Relaxed structures from a DFT study of Se on Ir's site at the top of the slip by 1/6[11-2] on (111) in Ir (Fm-3m)

They can include metastable forms and reference structures, such as a clean host or a free molecule. Learned potentials proposed many of the starting structures, and made any amorphous part.

A guest at one site (Ir119Se), relaxed in r2SCAN with the slip held:
120
Lattice="8.1569 -4.7094 0 0 9.4187 0 -0.571 1.2401 22.2693" pbc="T T T"
Ir 5.439 -1.57 1.071
Ir 1.36 0.785 1.071
Ir 4.079 0.785 1.074
Ir 6.798 0.784 1.072
Ir -0.001 3.14 1.074
Ir 2.719 3.14 1.073
Ir 5.438 3.14 1.072
Ir 1.36 5.496 1.071
Ir 4.079 5.495 1.072
Ir 6.797 5.494 1.072
Ir -0.002 7.848 1.071
Ir 2.719 7.848 1.075
Ir 4.077 -0.785 3.288
Ir 6.795 -0.784 3.297
Ir 0 1.571 3.285
Ir 2.718 1.57 3.293
Ir 5.436 1.572 3.287
Ir 1.36 3.924 3.287
Ir 4.078 3.923 3.287
Ir 6.803 3.926 3.299
Ir 0 6.279 3.289
Ir 2.719 6.275 3.299
Ir 5.438 6.279 3.288
Ir 1.361 8.634 3.285
Ir 6.798 -2.359 5.512
Ir 2.72 0.001 5.511
Ir 5.449 -0.004 5.497
Ir 1.359 2.355 5.513
Ir 4.078 2.355 5.509
Ir 6.794 2.351 5.511
Ir 0.004 4.708 5.513
Ir 2.721 4.718 5.499
Ir 5.434 4.71 5.51
Ir 1.357 7.068 5.512
Ir 4.079 7.069 5.514
Ir -0.008 9.414 5.494
Ir 5.441 -1.57 7.728
Ir 1.342 0.778 7.697
Ir 4.085 0.778 7.698
Ir 6.805 0.785 7.719
Ir 0.021 3.127 7.742
Ir 5.421 3.135 7.73
Ir 2.71 3.152 7.712
Ir 1.366 5.497 7.726
Ir 4.082 5.494 7.721
Ir 6.798 5.492 7.725
Ir -0.002 7.848 7.723
Ir 2.715 7.869 7.739
Ir 4.067 -0.841 9.935
Ir 6.778 -0.78 9.934
Ir -0.049 1.578 9.927
Ir 5.453 1.57 9.926
Ir 4.044 3.94 9.935
Ir 6.788 3.925 9.936
Ir 1.283 3.972 9.926
Ir -0.016 6.295 9.94
Ir 2.717 6.27 9.931
Ir 5.425 6.267 9.936
Ir 1.322 8.622 9.924
Se 2.97 1.566 10.145
Ir 4.873 -1.903 12.271
Ir 7.589 -1.9 12.254
Ir 3.521 0.425 12.305
Ir 0.776 0.45 12.251
Ir 6.225 0.455 12.264
Ir 2.133 2.837 12.262
Ir 4.881 2.815 12.286
Ir 7.582 2.81 12.269
Ir 0.791 5.167 12.266
Ir 3.508 5.168 12.265
Ir 6.222 5.163 12.266
Ir 2.145 7.524 12.252
Ir 7.586 -3.466 14.468
Ir 3.506 -1.127 14.494
Ir 6.225 -1.116 14.47
Ir 2.142 1.239 14.465
Ir 4.87 1.244 14.481
Ir 7.584 1.24 14.47
Ir 0.785 3.597 14.482
Ir 3.509 3.594 14.473
Ir 6.235 3.6 14.484
Ir 4.867 5.949 14.471
Ir 2.145 5.951 14.469
Ir 0.791 8.305 14.468
Ir 6.227 -2.684 16.688
Ir 2.146 -0.328 16.685
Ir 4.867 -0.329 16.688
Ir 7.588 -0.331 16.681
Ir 0.789 2.024 16.686
Ir 3.507 2.026 16.686
Ir 6.226 2.026 16.689
Ir 2.149 4.379 16.688
Ir 4.866 4.38 16.687
Ir 7.587 4.38 16.688
Ir 0.788 6.734 16.687
Ir 3.507 6.731 16.689
Ir 4.868 -1.9 18.907
Ir 7.584 -1.899 18.907
Ir 0.788 0.455 18.905
Ir 3.508 0.454 18.907
Ir 6.227 0.455 18.907
Ir 2.149 2.81 18.905
Ir 4.867 2.809 18.905
Ir 7.587 2.81 18.906
Ir 0.787 5.165 18.907
Ir 3.507 5.166 18.906
Ir 6.226 5.164 18.908
Ir 2.147 7.521 18.908
Ir 7.586 -3.469 21.125
Ir 3.508 -1.114 21.126
Ir 6.227 -1.115 21.123
Ir 2.148 1.241 21.121
Ir 4.865 1.242 21.126
Ir 7.587 1.24 21.125
Ir 0.79 3.594 21.122
Ir 3.506 3.593 21.122
Ir 6.226 3.595 21.124
Ir 2.148 5.948 21.123
Ir 4.867 5.95 21.125
Ir 0.789 8.304 21.125

A guest at one site (Ir119Se), relaxed in r2SCAN with the slip held:
120
Lattice="8.1569 -4.7094 0 0 9.4187 0 -0.571 1.2401 22.2693" pbc="T T T"
Ir 5.434 -1.568 1.076
Ir 1.359 0.784 1.069
Ir 4.078 0.787 1.064
Ir 6.798 0.785 1.069
Ir 0 3.139 1.064
Ir 2.719 3.138 1.063
Ir 5.443 3.142 1.08
Ir 1.359 5.492 1.077
Ir 4.078 5.494 1.069
Ir 6.798 5.494 1.063
Ir 0.001 7.849 1.063
Ir 2.718 7.848 1.064
Ir 4.086 -0.789 3.273
Ir 6.801 -0.785 3.289
Ir 0 1.571 3.284
Ir 2.717 1.569 3.285
Ir 5.435 1.566 3.289
Ir 1.36 3.933 3.273
Ir 4.074 3.924 3.29
Ir 6.791 3.921 3.274
Ir -0.001 6.282 3.29
Ir 2.721 6.282 3.288
Ir 5.44 6.277 3.288
Ir 1.36 8.634 3.285
Ir 6.818 -2.366 5.517
Ir 2.726 -0.004 5.478
Ir 5.438 -0.003 5.504
Ir 4.06 2.343 5.515
Ir 1.359 2.366 5.477
Ir 6.797 2.354 5.506
Ir 0.002 4.709 5.508
Ir 2.717 4.711 5.505
Ir 5.436 4.709 5.505
Ir 1.36 7.087 5.517
Ir 4.079 7.066 5.508
Ir -0.008 9.413 5.481
Ir 5.442 -1.572 7.726
Ir 4.098 0.773 7.717
Ir 6.794 0.78 7.727
Ir 5.434 3.136 7.722
Ir -0.008 3.161 7.716
Ir 2.721 3.161 7.716
Ir 1.36 5.498 7.726
Ir 4.072 5.491 7.726
Ir 6.77 5.483 7.709
Ir -0.024 7.829 7.709
Ir 2.736 7.83 7.718
Se 1.39 0.814 8.103
Ir 4.072 -0.779 9.931
Ir 6.795 -0.779 9.945
Ir 5.452 1.566 9.935
Ir 1.362 3.918 9.93
Ir 4.084 3.939 9.936
Ir 6.801 3.926 9.915
Ir -0.005 6.27 9.93
Ir 2.723 6.274 9.945
Ir 5.427 6.28 9.929
Ir -0.056 1.583 9.987
Ir 2.784 1.608 10
Ir 1.346 8.578 9.98
Ir 7.589 2.81 12.25
Ir 6.228 5.168 12.248
Ir 4.867 -1.901 12.263
Ir 7.585 -1.883 12.293
Ir 3.507 0.445 12.281
Ir 0.791 0.456 12.276
Ir 6.221 0.458 12.264
Ir 2.139 2.814 12.28
Ir 4.863 2.807 12.261
Ir 0.788 5.164 12.263
Ir 3.506 5.159 12.264
Ir 2.161 7.512 12.292
Ir 7.586 -3.471 14.469
Ir 3.51 -1.117 14.481
Ir 6.225 -1.114 14.471
Ir 2.148 1.24 14.475
Ir 4.867 1.24 14.47
Ir 7.585 1.243 14.466
Ir 0.788 3.599 14.48
Ir 3.508 3.595 14.47
Ir 6.227 3.596 14.463
Ir 2.148 5.949 14.47
Ir 4.869 5.947 14.466
Ir 0.786 8.304 14.468
Ir 6.225 -2.684 16.684
Ir 2.148 -0.331 16.685
Ir 4.868 -0.328 16.687
Ir 7.585 -0.328 16.685
Ir 0.788 2.025 16.686
Ir 3.509 2.026 16.684
Ir 6.227 2.025 16.681
Ir 2.148 4.38 16.684
Ir 4.868 4.38 16.683
Ir 7.585 4.378 16.681
Ir 0.788 6.735 16.687
Ir 3.508 6.731 16.685
Ir 4.866 -1.9 18.904
Ir 7.587 -1.9 18.901
Ir 0.788 0.456 18.901
Ir 3.506 0.456 18.904
Ir 6.227 0.457 18.905
Ir 2.147 2.809 18.901
Ir 4.867 2.81 18.905
Ir 7.586 2.81 18.905
Ir 0.788 5.164 18.904
Ir 3.508 5.164 18.905
Ir 6.226 5.165 18.903
Ir 2.148 7.519 18.905
Ir 7.586 -3.469 21.119
Ir 3.509 -1.115 21.12
Ir 6.227 -1.114 21.121
Ir 2.147 1.24 21.12
Ir 4.868 1.24 21.121
Ir 7.586 1.241 21.121
Ir 0.788 3.596 21.119
Ir 3.508 3.595 21.121
Ir 6.225 3.595 21.12
Ir 4.866 5.949 21.121
Ir 2.149 5.95 21.121
Ir 0.788 8.303 21.121

A guest at one site (Ir119Se), relaxed in r2SCAN with the slip held:
120
Lattice="8.1569 -4.7094 0 0 9.4187 0 -0.571 1.2401 22.2693" pbc="T T T"
Ir 5.44 -1.573 1.071
Ir 1.36 0.785 1.065
Ir 4.087 0.78 1.054
Ir 6.801 0.785 1.071
Ir -0.001 3.141 1.064
Ir 2.72 3.14 1.068
Ir 5.437 3.137 1.072
Ir 1.36 5.503 1.053
Ir 4.075 5.495 1.073
Ir 6.787 5.488 1.055
Ir -0.001 7.852 1.072
Ir 2.72 7.853 1.07
Ir -0.012 1.563 3.246
Ir 4.079 -0.785 3.288
Ir 6.816 -0.794 3.295
Ir 2.731 1.564 3.256
Ir 5.438 1.569 3.29
Ir 1.362 3.941 3.256
Ir 4.059 3.912 3.301
Ir 6.796 3.925 3.289
Ir -0.001 6.28 3.289
Ir 2.718 6.279 3.29
Ir 5.436 6.278 3.289
Ir 1.362 8.653 3.296
Ir 6.78 -2.352 5.507
Ir 2.75 -0.01 5.501
Ir 5.446 -0.002 5.513
Ir 4.117 2.357 5.507
Ir 6.806 2.358 5.518
Ir 0.006 4.739 5.5
Ir 2.74 4.739 5.505
Ir 5.439 4.71 5.514
Ir 1.362 7.072 5.513
Ir 4.085 7.069 5.517
Ir -0.006 9.403 5.506
Se 1.26 2.302 5.741
Ir 5.432 -1.568 7.74
Ir 4.072 0.792 7.72
Ir 6.796 0.786 7.738
Ir 5.442 3.139 7.736
Ir 1.362 5.487 7.719
Ir 4.08 5.497 7.736
Ir 6.8 5.496 7.729
Ir -0.002 7.843 7.739
Ir 2.72 7.847 7.738
Ir 1.364 0.753 7.776
Ir -0.023 3.157 7.777
Ir 2.742 3.155 7.752
Ir 4.074 -0.783 9.937
Ir 2.725 1.568 9.946
Ir 5.439 1.574 9.939
Ir 1.36 3.93 9.947
Ir 6.799 3.926 9.938
Ir -0.001 6.275 9.937
Ir 2.723 6.277 9.938
Ir 5.441 6.28 9.939
Ir 6.785 -0.776 9.97
Ir -0.003 1.567 9.954
Ir 4.082 3.927 9.959
Ir 1.362 8.62 9.97
Ir 4.866 -1.9 12.263
Ir 7.586 -1.899 12.27
Ir 0.788 0.455 12.269
Ir 3.508 0.456 12.263
Ir 6.225 0.456 12.267
Ir 2.147 2.809 12.262
Ir 4.868 2.812 12.267
Ir 7.585 2.809 12.263
Ir 0.79 5.165 12.264
Ir 3.508 5.164 12.267
Ir 6.227 5.166 12.261
Ir 2.147 7.518 12.267
Ir 7.584 -3.47 14.468
Ir 3.508 -1.115 14.466
Ir 6.225 -1.114 14.469
Ir 2.149 1.24 14.468
Ir 4.867 1.24 14.468
Ir 7.585 1.24 14.466
Ir 0.79 3.596 14.468
Ir 3.508 3.595 14.468
Ir 6.227 3.595 14.467
Ir 2.148 5.949 14.465
Ir 4.867 5.949 14.469
Ir 0.788 8.304 14.471
Ir 6.226 -2.684 16.682
Ir 2.148 -0.33 16.684
Ir 4.867 -0.33 16.684
Ir 7.588 -0.33 16.68
Ir 0.788 2.025 16.679
Ir 3.506 2.026 16.683
Ir 6.227 2.026 16.682
Ir 2.147 4.379 16.681
Ir 4.867 4.379 16.683
Ir 7.586 4.38 16.684
Ir 0.788 6.734 16.683
Ir 3.507 6.735 16.681
Ir 4.865 -1.901 18.902
Ir 7.586 -1.9 18.9
Ir 0.789 0.455 18.902
Ir 3.509 0.455 18.901
Ir 6.226 0.456 18.902
Ir 2.148 2.81 18.901
Ir 4.868 2.809 18.901
Ir 7.585 2.811 18.901
Ir 0.789 5.165 18.901
Ir 3.508 5.165 18.903
Ir 6.225 5.164 18.901
Ir 2.148 7.52 18.901
Ir 7.587 -3.469 21.114
Ir 3.507 -1.115 21.119
Ir 6.227 -1.115 21.114
Ir 2.147 1.241 21.114
Ir 4.864 1.242 21.128
Ir 7.587 1.24 21.114
Ir 0.789 3.595 21.119
Ir 3.507 3.597 21.115
Ir 6.226 3.594 21.119
Ir 2.148 5.948 21.115
Ir 4.87 5.951 21.127
Ir 0.788 8.301 21.129

A guest at one site (Ir119Se), relaxed in r2SCAN with the slip held:
120
Lattice="8.1569 -4.7094 0 0 9.4187 0 -0.571 1.2401 22.2693" pbc="T T T"
Ir 1.332 0.769 1.049
Ir 4.105 0.769 1.038
Ir 2.718 3.173 1.044
Ir 5.441 -1.572 1.07
Ir 6.801 0.784 1.07
Ir 0.006 3.135 1.088
Ir 5.434 3.137 1.085
Ir 1.358 5.497 1.07
Ir 4.08 5.497 1.07
Ir 6.794 5.495 1.072
Ir -0.002 7.847 1.071
Ir 2.718 7.855 1.087
Se 2.767 1.574 3.062
Ir 4.081 -0.811 3.311
Ir 6.791 -0.782 3.299
Ir -0.033 1.575 3.307
Ir 5.462 1.574 3.309
Ir 1.334 3.943 3.309
Ir 4.091 3.945 3.307
Ir 6.799 3.926 3.299
Ir -0.002 6.28 3.296
Ir 2.717 6.274 3.298
Ir 5.434 6.278 3.296
Ir 1.345 8.608 3.307
Ir 6.799 -2.354 5.525
Ir 5.419 0.01 5.518
Ir 6.799 2.355 5.524
Ir -0.001 4.71 5.525
Ir 2.718 4.688 5.515
Ir 5.438 4.71 5.524
Ir 1.36 7.066 5.524
Ir 4.079 7.062 5.524
Ir 0.019 9.431 5.515
Ir 2.719 -0.018 5.56
Ir 1.348 2.363 5.556
Ir 4.088 2.361 5.561
Ir 5.435 -1.57 7.738
Ir 1.362 0.786 7.742
Ir 4.079 0.784 7.746
Ir 6.794 0.788 7.739
Ir 2.718 3.139 7.744
Ir 1.359 5.492 7.738
Ir 4.079 5.49 7.737
Ir 6.799 5.497 7.739
Ir 0.003 7.848 7.738
Ir -0.011 3.145 7.755
Ir 5.45 3.148 7.753
Ir 2.717 7.838 7.756
Ir 4.079 -0.786 9.95
Ir 6.799 -0.787 9.936
Ir 0.001 1.566 9.95
Ir 2.72 1.572 9.943
Ir 5.437 1.571 9.949
Ir 1.36 3.925 9.948
Ir 6.795 3.924 9.935
Ir 0.003 6.278 9.945
Ir 2.717 6.28 9.936
Ir 5.438 6.281 9.944
Ir 4.079 3.923 9.95
Ir 1.357 8.637 9.95
Ir 4.868 -1.901 12.265
Ir 7.586 -1.898 12.266
Ir 0.788 0.455 12.267
Ir 3.506 0.455 12.267
Ir 6.227 0.456 12.264
Ir 2.146 2.808 12.263
Ir 4.868 2.809 12.265
Ir 7.586 2.809 12.261
Ir 0.788 5.166 12.266
Ir 3.509 5.164 12.263
Ir 6.226 5.165 12.263
Ir 2.149 7.52 12.267
Ir 7.584 -3.469 14.468
Ir 3.507 -1.114 14.468
Ir 6.228 -1.115 14.467
Ir 2.148 1.241 14.467
Ir 4.866 1.24 14.469
Ir 7.587 1.241 14.468
Ir 0.79 3.595 14.467
Ir 3.506 3.594 14.466
Ir 6.226 3.594 14.467
Ir 2.148 5.949 14.466
Ir 4.867 5.95 14.468
Ir 0.789 8.304 14.467
Ir 6.226 -2.685 16.682
Ir 2.148 -0.331 16.683
Ir 4.868 -0.329 16.681
Ir 7.585 -0.329 16.683
Ir 0.789 2.025 16.681
Ir 3.508 2.025 16.68
Ir 6.227 2.025 16.681
Ir 2.148 4.38 16.681
Ir 4.868 4.38 16.683
Ir 7.585 4.38 16.68
Ir 0.789 6.735 16.682
Ir 3.508 6.735 16.68
Ir 4.867 -1.899 18.901
Ir 7.586 -1.899 18.9
Ir 0.79 0.455 18.9
Ir 3.506 0.456 18.899
Ir 6.228 0.454 18.901
Ir 2.147 2.811 18.901
Ir 4.866 2.811 18.9
Ir 7.586 2.81 18.901
Ir 0.789 5.164 18.899
Ir 3.508 5.163 18.9
Ir 6.226 5.164 18.904
Ir 2.148 7.521 18.902
Ir 7.575 -3.476 21.102
Ir 3.507 -1.112 21.124
Ir 6.228 -1.117 21.124
Ir 2.148 1.237 21.115
Ir 4.88 1.233 21.099
Ir 7.588 1.24 21.124
Ir 0.786 3.597 21.117
Ir 3.51 3.596 21.115
Ir 6.224 3.593 21.123
Ir 4.864 5.949 21.124
Ir 2.148 5.962 21.101
Ir 0.788 8.307 21.125

A guest at one site (Ir119Se), relaxed in r2SCAN with the slip held:
120
Lattice="8.1569 -4.7094 0 0 9.4187 0 -0.571 1.2401 22.2693" pbc="T T T"
Se 1.318 0.708 0.856
Ir 5.435 -1.566 1.079
Ir 4.111 0.799 1.089
Ir 6.802 0.79 1.076
Ir 5.445 3.146 1.08
Ir -0.013 3.17 1.085
Ir 2.74 3.167 1.087
Ir 1.36 5.495 1.078
Ir 4.08 5.5 1.076
Ir 6.776 5.51 1.091
Ir -0.005 7.833 1.088
Ir 2.735 7.832 1.088
Ir 4.061 -0.772 3.294
Ir 6.796 -0.785 3.302
Ir -0.011 1.576 3.336
Ir 2.732 1.578 3.331
Ir 5.439 1.57 3.303
Ir 1.359 3.902 3.29
Ir 4.079 3.924 3.302
Ir 6.814 3.936 3.296
Ir 0 6.279 3.301
Ir 2.719 6.277 3.302
Ir 5.436 6.281 3.302
Ir 1.36 8.619 3.342
Ir 6.788 -2.349 5.539
Ir 2.72 0 5.527
Ir 5.436 0.003 5.522
Ir 1.36 2.355 5.525
Ir 4.086 2.36 5.538
Ir 6.801 2.354 5.522
Ir -0.001 4.707 5.52
Ir 2.72 4.707 5.52
Ir 5.441 4.713 5.522
Ir 1.359 7.053 5.539
Ir 4.075 7.064 5.52
Ir 0 9.419 5.528
Ir 5.441 -1.571 7.731
Ir 1.36 0.785 7.739
Ir 4.079 0.784 7.744
Ir 6.797 0.785 7.74
Ir 0.001 3.139 7.743
Ir 2.717 3.14 7.744
Ir 5.434 3.138 7.731
Ir 1.36 5.496 7.731
Ir 4.078 5.494 7.739
Ir 6.798 5.494 7.744
Ir 0 7.851 7.745
Ir 2.719 7.85 7.744
Ir 4.076 -0.788 9.943
Ir 6.796 -0.785 9.943
Ir 0.001 1.57 9.941
Ir 2.72 1.571 9.942
Ir 5.44 1.571 9.943
Ir 1.357 3.925 9.942
Ir 4.08 3.924 9.942
Ir 6.798 3.925 9.942
Ir 0.002 6.277 9.942
Ir 2.72 6.278 9.941
Ir 5.437 6.281 9.942
Ir 1.36 8.635 9.943
Ir 4.868 -1.9 12.262
Ir 7.588 -1.9 12.262
Ir 0.787 0.455 12.26
Ir 3.507 0.458 12.264
Ir 6.226 0.455 12.262
Ir 2.15 2.808 12.264
Ir 4.867 2.81 12.263
Ir 7.586 2.81 12.263
Ir 0.787 5.165 12.261
Ir 3.506 5.164 12.261
Ir 6.225 5.165 12.262
Ir 2.148 7.52 12.262
Ir 7.586 -3.469 14.463
Ir 3.508 -1.115 14.464
Ir 6.225 -1.115 14.466
Ir 2.148 1.24 14.464
Ir 4.868 1.24 14.465
Ir 7.586 1.24 14.465
Ir 0.788 3.595 14.464
Ir 3.509 3.596 14.468
Ir 6.226 3.595 14.464
Ir 2.148 5.95 14.464
Ir 4.865 5.95 14.464
Ir 0.788 8.303 14.466
Ir 6.227 -2.684 16.677
Ir 2.146 -0.329 16.678
Ir 4.868 -0.33 16.681
Ir 7.587 -0.331 16.677
Ir 0.788 2.025 16.68
Ir 3.507 2.026 16.678
Ir 6.226 2.025 16.68
Ir 2.148 4.379 16.679
Ir 4.865 4.379 16.679
Ir 7.587 4.38 16.677
Ir 0.789 6.734 16.683
Ir 3.507 6.734 16.679
Ir 4.869 -1.901 18.904
Ir 7.582 -1.897 18.895
Ir 3.519 0.448 18.881
Ir 0.788 0.453 18.893
Ir 6.23 0.455 18.904
Ir 2.151 2.811 18.899
Ir 4.865 2.809 18.904
Ir 7.586 2.813 18.904
Ir 0.788 5.176 18.884
Ir 3.505 5.164 18.905
Ir 6.214 5.157 18.878
Ir 2.149 7.523 18.904
Ir 7.558 -3.485 21.083
Ir 3.511 -1.119 21.119
Ir 6.235 -1.116 21.136
Ir 2.175 1.228 21.092
Ir 4.869 1.24 21.12
Ir 7.583 1.244 21.121
Ir 0.79 3.627 21.101
Ir 3.5 3.591 21.139
Ir 6.224 3.591 21.118
Ir 4.863 5.949 21.119
Ir 2.15 5.95 21.121
Ir 0.79 8.309 21.132
